Relaxed crystal structures

CrHfTe4 (P2/m), relaxed in r2SCAN+rVV10:
{"group": "P2/m", "cell": {"a": 6.657, "b": 3.909, "c": 6.564, "beta": 90.5}, "sites": [["Cr", "1a", 0, 0, 0], ["Hf", "1e", 0.5, 0.5, 0], ["Te", "2m", 0.3222, 0, 0.7358], ["Te", "2n", 0.1532, 0.5, 0.2487]]}

HfCr2 (Fd-3m), relaxed in r2SCAN+rVV10:
{"group": "Fd-3m", "origin": 2, "cell": {"a": 7.035}, "sites": [["Hf", "8a", 0.125, 0.125, 0.125], ["Cr", "16d", 0.5, 0.5, 0.5]]}

Cr (Im-3m), no spin, relaxed in r2SCAN+rVV10:
{"group": "Im-3m", "cell": {"a": 2.823}, "sites": [["Cr", "2a", 0, 0, 0]]}

CrHfTe (P4/nmm), relaxed in r2SCAN+rVV10:
{"group": "P4/nmm", "origin": 2, "cell": {"a": 3.789, "c": 9.088}, "sites": [["Cr", "2a", 0.75, 0.25, 0], ["Hf", "2c", 0.25, 0.25, 0.2586], ["Te", "2c", 0.25, 0.25, 0.6204]]}

Hf2Cr (P4/nmm), relaxed in r2SCAN+rVV10:
{"group": "P4/nmm", "origin": 2, "cell": {"a": 3.742, "c": 8.752}, "sites": [["Cr", "2a", 0.75, 0.25, 0], ["Hf", "2c", 0.25, 0.25, 0.2408], ["Hf", "2c", 0.25, 0.25, 0.5874]]}

HfCr9 (P4/mmm), relaxed in r2SCAN+rVV10:
{"group": "P4/mmm", "cell": {"a": 2.985, "c": 15.388}, "sites": [["Hf", "1a", 0, 0, 0], ["Cr", "2h", 0.5, 0.5, 0.1201], ["Cr", "2g", 0, 0, 0.2119], ["Cr", "2h", 0.5, 0.5, 0.309], ["Cr", "2g", 0, 0, 0.4042], ["Cr", "1d", 0.5, 0.5, 0.5]]}

Cr9Te (P4/mmm), relaxed in r2SCAN+rVV10:
{"group": "P4/mmm", "cell": {"a": 3.002, "c": 16.492}, "sites": [["Te", "1a", 0, 0, 0], ["Cr", "2h", 0.5, 0.5, 0.1393], ["Cr", "2g", 0, 0, 0.2308], ["Cr", "2h", 0.5, 0.5, 0.3205], ["Cr", "2g", 0, 0, 0.4105], ["Cr", "1d", 0.5, 0.5, 0.5]]}

HfCr4 (P4/nmm), relaxed in r2SCAN+rVV10:
{"group": "P4/nmm", "origin": 2, "cell": {"a": 2.961, "c": 16.818}, "sites": [["Hf", "2c", 0.25, 0.25, 0.0833], ["Cr", "2c", 0.25, 0.25, 0.8047], ["Cr", "2c", 0.25, 0.25, 0.2796], ["Cr", "2c", 0.25, 0.25, 0.6311], ["Cr", "2c", 0.25, 0.25, 0.4559]]}

HfCr6Te (P4/mmm), relaxed in r2SCAN+rVV10:
{"group": "P4/mmm", "cell": {"a": 4.173, "c": 7.098}, "sites": [["Hf", "1a", 0, 0, 0], ["Te", "1c", 0.5, 0.5, 0], ["Cr", "4i", 0, 0.5, 0.2922], ["Cr", "1b", 0, 0, 0.5], ["Cr", "1d", 0.5, 0.5, 0.5]]}

Cr9Te (P4/nmm), relaxed in r2SCAN+rVV10:
{"group": "P4/nmm", "origin": 2, "cell": {"a": 4.186, "c": 17.928}, "sites": [["Te", "2c", 0.25, 0.25, 0.424], ["Cr", "4f", 0.75, 0.25, 0.328], ["Cr", "2c", 0.25, 0.25, 0.2482], ["Cr", "2c", 0.25, 0.25, 0.7532], ["Cr", "4f", 0.75, 0.25, 0.1644], ["Cr", "2c", 0.25, 0.25, 0.0828], ["Cr", "2c", 0.25, 0.25, 0.9183], ["Cr", "2a", 0.75, 0.25, 0]]}

Cr9Te (P-3m1), relaxed in r2SCAN+rVV10:
{"group": "P-3m1", "cell": {"a": 4.188, "c": 19.926}, "sites": [["Te", "2d", "1/3", "2/3", 0.4212], ["Cr", "2d", "1/3", "2/3", 0.6422], ["Cr", "2c", 0, 0, 0.3213], ["Cr", "2d", "1/3", "2/3", 0.275], ["Cr", "2d", "1/3", "2/3", 0.7659], ["Cr", "2c", 0, 0, 0.1919], ["Cr", "2d", "1/3", "2/3", 0.149], ["Cr", "2d", "1/3", "2/3", 0.8935], ["Cr", "2c", 0, 0, 0.0639], ["Cr", "2d", "1/3", "2/3", 0.0213]]}
